Relaxed surfaces of NiLi5N2 (P6/mmm)

Miller indices refer to the conventional cell with roughly a = 3.7 Å, c = 7.5 Å. A slab's termination, or an adsorbate's site, needn't be the most stable one. Unless it was free, the lattice is the bulk crystal's, which may come from another functional.

A (10-10) slab (20 Li, 8 N and 4 Ni atoms, net moment 4 μB), relaxed in r2SCAN with the first 12 atoms held:
32
Lattice="3.6808 0 0 0 7.3657 0 0 0 25.7482" pbc="T T F"
Ni 0 0 11.28
N 0 1.793 11.28
Li 0 3.683 11.28
N 0 5.573 11.28
Li 1.84 1.601 12.343
Li 1.84 5.764 12.343
Li 0 1.601 13.405
Li 0 5.764 13.405
Ni 1.84 0 14.468
N 1.84 1.793 14.468
Li 1.84 3.683 14.468
N 1.84 5.573 14.468
Li 0 1.598 7
Li 0 5.767 7
Ni 1.84 0 7.985
N 1.84 1.783 8.114
Li 1.84 3.683 8.071
N 1.84 5.583 8.114
Li 0 1.599 9.139
Li 0 5.767 9.139
Li 1.84 1.59 10.219
Li 1.84 5.776 10.219
Li 0 1.59 15.529
Li 0 5.776 15.529
Li 1.84 1.599 16.609
Li 1.84 5.767 16.609
N 0 1.783 17.634
N 0 5.583 17.634
Li 0 3.683 17.677
Ni 0 0 17.763
Li 1.84 1.598 18.748
Li 1.84 5.767 18.748

A (21-30) slab (45 Li, 18 N and 9 Ni atoms, net moment 9 μB), relaxed in r2SCAN with the first 24 atoms held:
72
Lattice="7.3657 0 0 0 9.7386 0 0 0 24.5019" pbc="T T F"
Li 1.601 0 10.645
Li 5.764 0 10.645
Ni 0 7.652 11.046
N 1.793 7.652 11.046
Li 3.683 7.652 11.046
N 5.573 7.652 11.046
Li 1.601 5.565 11.448
Li 5.764 5.565 11.448
Li 1.601 3.478 11.849
Li 5.764 3.478 11.849
Ni 0 1.391 12.251
N 1.793 1.391 12.251
Li 3.683 1.391 12.251
N 5.573 1.391 12.251
Li 1.601 9.043 12.653
Li 5.764 9.043 12.653
Li 1.601 6.956 13.054
Li 5.764 6.956 13.054
Ni 0 4.869 13.456
N 1.793 4.869 13.456
Li 3.683 4.869 13.456
N 5.573 4.869 13.456
Li 1.601 2.782 13.857
Li 5.764 2.782 13.857
Li 1.599 9.125 7.054
Li 5.766 9.125 7.054
Li 3.683 7.066 7.312
Li 1.666 5.15 7.523
Li 5.7 5.15 7.523
Ni 0 7.121 7.469
N 1.763 7.121 7.566
N 5.602 7.121 7.566
Li 1.726 2.521 8.067
Li 5.64 2.521 8.067
Ni 0 0.668 8.626
Li 3.683 0.676 8.648
N 1.789 0.635 8.714
N 5.577 0.635 8.714
Li 1.686 8.361 9.086
Li 5.68 8.361 9.086
Li 1.569 6.238 9.419
Li 5.796 6.238 9.419
Ni 0 4.119 9.568
Li 3.683 4.156 9.572
N 1.779 4.156 9.67
N 5.587 4.156 9.67
Li 1.575 2.109 10.195
Li 5.791 2.109 10.195
Li 1.575 0.673 14.307
Li 5.791 0.673 14.307
N 1.779 8.365 14.832
N 5.587 8.365 14.832
Ni 0 8.402 14.934
Li 3.683 8.365 14.93
Li 1.569 6.283 15.083
Li 5.796 6.283 15.083
Li 1.686 4.16 15.416
Li 5.68 4.16 15.416
N 1.789 2.147 15.788
N 5.577 2.147 15.788
Ni 0 2.114 15.876
Li 3.683 2.106 15.854
Li 1.726 0.261 16.435
Li 5.64 0.261 16.435
N 1.763 5.4 16.936
N 5.602 5.4 16.936
Ni 0 5.4 17.033
Li 1.666 7.371 16.979
Li 5.7 7.371 16.979
Li 3.683 5.455 17.19
Li 1.599 3.396 17.448
Li 5.766 3.396 17.448
